Relaxed surfaces of NiO2 (Fd-3m)

Miller indices refer to the conventional cell with roughly a = 7.8 Å. A slab's termination, or an adsorbate's site, needn't be the most stable one. Unless it was free, the lattice is the bulk crystal's, which may come from another functional.

A (111) slab (24 Ni and 48 O atoms), relaxed in r2SCAN+U:
72
Lattice="5.5378 0 0 0 9.5918 0 0 0 27.5448" pbc="T T F"
O 3.863 8.706 6.743
Ni 5.406 8.326 7.316
Ni 2.814 0.144 7.619
O 2.413 5.32 7.776
O 5.511 2.35 7.94
O 4.734 3.476 7.87
O 0.102 6.781 8.046
O 2.634 1.853 8.16
O 2.703 6.457 8.16
O 1.384 8.83 8.177
Ni 1.341 2.765 9.13
Ni 4.085 2.37 9.198
Ni 1.383 7.265 9.222
O 2.782 3.079 10.347
O 4.075 0.939 10.436
O 5.401 3.069 10.363
O 1.322 5.799 10.407
O 4.096 5.624 10.54
O 2.6 7.929 10.485
O 0.075 7.955 10.493
O 1.314 0.789 10.569
Ni 2.705 1.589 11.512
Ni 5.466 1.581 11.516
Ni 4.101 4.037 11.475
Ni 2.71 6.407 11.51
Ni 5.484 6.42 11.499
Ni 1.331 8.785 11.537
O 4.087 2.423 12.422
O 1.327 7.176 12.475
O 0.075 0.087 12.6
O 2.582 0.101 12.599
O 1.319 2.226 12.58
O 2.867 4.877 12.571
O 5.334 4.88 12.564
O 4.098 7.029 12.59
Ni 1.324 0.799 13.772
Ni 4.103 5.595 13.772
O 0.075 1.512 14.945
O 2.582 1.497 14.946
O 4.098 4.162 14.955
O 2.867 6.314 14.973
O 5.334 6.31 14.981
O 1.319 8.964 14.964
O 1.327 4.014 15.069
O 4.087 8.768 15.123
Ni 2.705 0.01 16.033
Ni 5.466 0.018 16.028
Ni 1.331 2.405 16.007
Ni 2.71 4.784 16.035
Ni 5.484 4.771 16.046
Ni 4.101 7.153 16.07
O 1.314 0.809 16.976
O 4.096 5.567 17.005
O 4.075 0.659 17.109
O 0.075 3.236 17.052
O 2.6 3.262 17.06
O 1.322 5.392 17.138
O 2.782 8.111 17.198
O 5.401 8.122 17.182
Ni 1.383 3.926 18.323
Ni 4.085 8.82 18.346
Ni 1.341 8.425 18.415
O 1.384 2.36 19.368
O 2.703 4.733 19.385
O 2.634 9.338 19.385
O 0.102 4.41 19.498
O 5.511 8.841 19.605
O 4.734 7.715 19.675
O 2.413 5.87 19.769
Ni 2.814 1.455 19.926
Ni 5.406 2.864 20.228
O 3.863 2.485 20.802

A (111) slab (12 Ni and 24 O atoms), relaxed in r2SCAN+U with the first 12 atoms held:
36
Lattice="5.5378 0 0 -2.7689 4.7959 0 0 0 26.3547" pbc="T T F"
O 1.384 0.968 11.512
O 0.146 3.113 11.512
O 2.623 3.113 11.512
O 4.153 0.799 11.631
Ni 0 1.599 12.582
Ni 2.769 1.599 12.582
Ni 1.384 3.997 12.582
O 1.384 2.398 13.534
O 2.915 0.084 13.653
O 5.392 0.084 13.653
O 4.153 2.229 13.653
Ni 4.153 0.799 14.843
O -1.384 2.579 7.036
O -2.612 4.705 7.036
O -0.157 4.705 7.036
O 1.384 2.398 7.095
Ni 1.384 0.786 8.047
Ni -0.012 3.204 8.047
Ni 2.78 3.204 8.047
O -1.384 3.997 9.02
O 0.147 1.683 9.129
O 2.622 1.683 9.129
O 1.384 3.827 9.129
Ni 1.384 2.398 10.296
O -0.145 1.515 16.065
O 2.914 1.515 16.065
O 1.384 4.164 16.065
O -1.384 3.997 16.191
Ni 2.776 0.004 17.129
Ni 5.531 0.004 17.129
Ni 4.153 2.39 17.129
O 4.153 0.799 18.096
O 1.384 0.702 18.202
O -0.084 3.246 18.202
O 2.853 3.246 18.202
Ni -1.384 3.997 19.235

A (311) slab (40 Ni and 80 O atoms), relaxed in r2SCAN+U:
120
Lattice="5.5378 0 0 0 18.3668 0 0 0 25.7867" pbc="T T F"
O 0.959 14.742 6.553
O 2.092 14.138 6.813
O 3.928 0.459 7.345
O 3.583 4.908 7.508
O 1.234 0.266 7.567
O 0.258 5.418 7.624
O 1.37 9.975 7.674
O 4.141 9.808 7.799
Ni 2.598 1.474 7.946
Ni 5.006 3.904 7.908
Ni 5.297 1.322 8.06
Ni 1.318 15.276 8.149
Ni 4.385 6.32 8.207
Ni 2.709 10.924 8.348
Ni 0.032 10.923 8.355
O 4.022 2.518 8.467
O 1.073 2.631 8.474
O 2.983 7.518 8.829
O 1.366 12.029 8.756
O 0.077 16.509 8.803
O 2.581 16.517 8.816
O 5.464 7.67 8.908
O 4.137 12.006 8.947
Ni 1.318 17.808 9.256
Ni 4.153 8.837 9.388
O 2.491 0.828 9.675
O 0.069 0.749 9.758
O 4.224 5.698 9.917
O 2.886 10.113 9.937
O 1.394 14.689 9.935
O 1.399 5.626 10.03
O 5.379 10.127 9.951
O 4.142 14.595 10.13
Ni 1.278 2.087 10.319
Ni 2.797 6.747 10.515
Ni 0.039 6.791 10.537
Ni 2.76 15.787 10.515
Ni 5.532 15.769 10.503
Ni 4.135 11.292 10.673
O 1.366 16.962 10.9
O 0.104 3.35 11.02
O 2.548 3.317 10.984
O 4.165 7.908 10.999
O 4.154 16.878 11.061
O 1.424 7.822 11.19
O 2.889 12.465 11.371
O 5.392 12.455 11.368
Ni 1.364 4.627 11.585
Ni 4.148 13.757 11.799
O 1.349 1.456 12.046
O 4.135 1.375 12.218
O 0.145 5.908 12.166
O 2.6 5.899 12.176
O 5.412 15.043 12.209
O 2.913 15.062 12.223
O 4.147 10.622 12.432
O 1.375 10.542 12.629
Ni 2.742 2.519 12.675
Ni 5.505 2.535 12.692
Ni 4.178 16.285 12.82
Ni 1.356 7.097 12.908
Ni 2.767 11.699 13.055
Ni 5.533 11.704 13.066
O 1.362 3.662 13.162
O 4.118 3.588 13.347
O 2.948 17.521 13.389
O 5.418 17.525 13.372
O 4.148 12.882 13.459
O 0.116 8.297 13.645
O 2.567 8.283 13.656
O 1.382 12.785 13.682
Ni 4.168 0.448 13.837
Ni 1.356 9.592 14.219
O 2.889 1.703 14.327
O 5.392 1.738 14.348
O 1.284 6.354 14.62
O 4.218 15.714 14.589
O 2.617 10.905 14.748
O 4.074 6.236 14.835
O 0.178 10.94 14.779
O 1.453 15.659 14.788
Ni 4.113 2.848 15.087
Ni 2.836 16.832 15.138
Ni 0.08 16.857 15.102
Ni 2.666 7.379 15.276
Ni 5.45 7.418 15.295
Ni 1.451 12.203 15.432
O 1.452 18.034 15.469
O 4.22 18.005 15.489
O 2.846 3.956 15.849
O 1.307 8.56 15.772
O 5.343 3.987 15.877
O 4.026 8.469 15.873
O 2.669 13.531 15.98
O 0.247 13.486 16.08
Ni 4.071 5.274 16.426
Ni 1.48 14.952 16.477
O 4.082 2.019 16.771
O 2.808 16.105 16.788
O 2.783 6.487 16.912
O 0.315 16.377 16.875
O 5.245 6.616 16.98
Ni 1.054 18.197 17.212
O 1.275 1.748 17.294
O 1.67 11.688 17.285
O 4.274 11.781 17.335
Ni 2.654 3.031 17.434
Ni 5.492 3.039 17.445
Ni 3.873 7.866 17.58
Ni 2.99 12.993 17.673
Ni 3.307 10.344 17.825
Ni 0.163 12.874 17.774
O 4.062 4.179 17.965
O 1.313 3.95 18.145
O 2.49 8.844 18.113
O 4.704 9.298 18.214
O 1.529 14.072 18.153
O 4.362 13.914 18.311
O 0.937 17.962 18.929
O 1.708 0.258 19.637

A (210) slab (24 Ni and 48 O atoms), relaxed in r2SCAN+U:
72
Lattice="7.8317 0 0 -3.9158 8.7561 0 0 0 23.8891" pbc="T T F"
O 4.753 2.267 6.221
O 5.984 2.748 6.167
O 2.778 1.116 6.998
Ni 4.391 0.575 7.105
O 5.999 0.023 7.229
Ni 5.88 4.188 7.174
O -0.142 4.405 7.312
O 1.665 6.327 7.872
Ni 1.665 1.755 8.029
O -1.996 5.936 7.965
Ni -0.066 6.156 8.007
O -0.176 1.87 8.255
O 0.061 7.966 8.401
Ni 1.871 7.892 8.783
O 1.67 3.371 8.947
O 5.826 3.672 8.915
Ni -0.155 3.547 8.983
O 3.706 7.942 9.051
O -0.266 5.319 9.626
O 1.686 1.019 9.701
Ni -2.122 5.315 9.743
O 5.823 0.737 9.822
Ni -0.181 0.882 9.815
O 3.861 5.306 9.884
O -0.049 2.601 10.573
Ni 1.814 2.624 10.647
Ni 3.737 7.007 10.634
O 1.882 7.126 10.552
O -2.24 6.912 10.676
O 3.673 2.668 10.765
O 5.615 4.56 11.446
O 3.632 8.686 11.396
Ni 3.773 4.386 11.501
Ni 1.778 8.72 11.497
O 3.841 0.05 11.639
O 1.919 4.237 11.55
O 3.841 6.079 12.25
O 1.919 1.892 12.339
O 5.615 1.57 12.443
Ni 3.773 1.744 12.388
Ni -2.138 6.166 12.392
O -0.284 6.199 12.493
O 3.673 3.461 13.124
Ni 1.814 3.505 13.242
O 1.676 7.973 13.213
O -0.049 3.529 13.316
O -2.034 7.759 13.337
Ni -0.179 7.879 13.255
O 3.861 0.823 14.006
Ni 5.71 0.814 14.146
Ni -0.181 5.248 14.074
O -2.009 5.393 14.067
O 1.686 5.111 14.188
O -0.266 0.811 14.263
O -0.21 6.944 14.839
Ni -0.155 2.582 14.907
O 1.67 2.758 14.942
O 5.826 2.457 14.974
Ni -2.045 6.993 15.107
O 3.977 6.92 15.488
O -0.176 4.259 15.634
O 5.835 0.194 15.924
Ni 1.665 4.374 15.86
Ni 3.85 8.73 15.882
O -2.251 8.559 16.017
O -0.142 1.724 16.577
Ni 5.88 1.941 16.715
O -1.832 6.106 16.66
Ni 4.391 5.554 16.784
O 2.778 5.013 16.892
O 5.984 3.381 17.722
O 4.753 3.863 17.668

A (100) slab (12 Ni and 24 O atoms), relaxed in r2SCAN+U:
36
Lattice="5.5378 0 0 0 5.5378 0 0 0 23.9764" pbc="T T F"
O 4.153 1.16 7.038
O 4.153 4.378 7.038
Ni 2.816 0 7.177
Ni 5.491 0 7.177
O 1.384 1.24 7.194
O 1.384 4.298 7.194
O 0.147 0 8.958
O 2.622 0 8.958
Ni 1.384 1.393 9.048
Ni 1.384 4.145 9.048
O 0.148 2.769 9.154
O 2.621 2.769 9.154
O 1.384 1.532 10.911
O 1.384 4.006 10.911
Ni 0 2.769 11.008
Ni 2.769 2.769 11.008
O 4.153 1.531 11.11
O 4.153 4.007 11.11
O 2.915 2.769 12.866
O 5.391 2.769 12.866
Ni 4.153 1.385 12.968
Ni 4.153 4.153 12.968
O 2.916 0 13.066
O 5.39 0 13.066
O 4.153 1.236 14.823
O 4.153 4.302 14.823
Ni 2.777 0 14.928
Ni 5.53 0 14.928
O 1.384 1.237 15.019
O 1.384 4.3 15.019
O 0.145 0 16.782
O 2.624 0 16.782
Ni 1.384 1.432 16.8
Ni 1.384 4.106 16.8
O 0.224 2.769 16.938
O 2.545 2.769 16.938
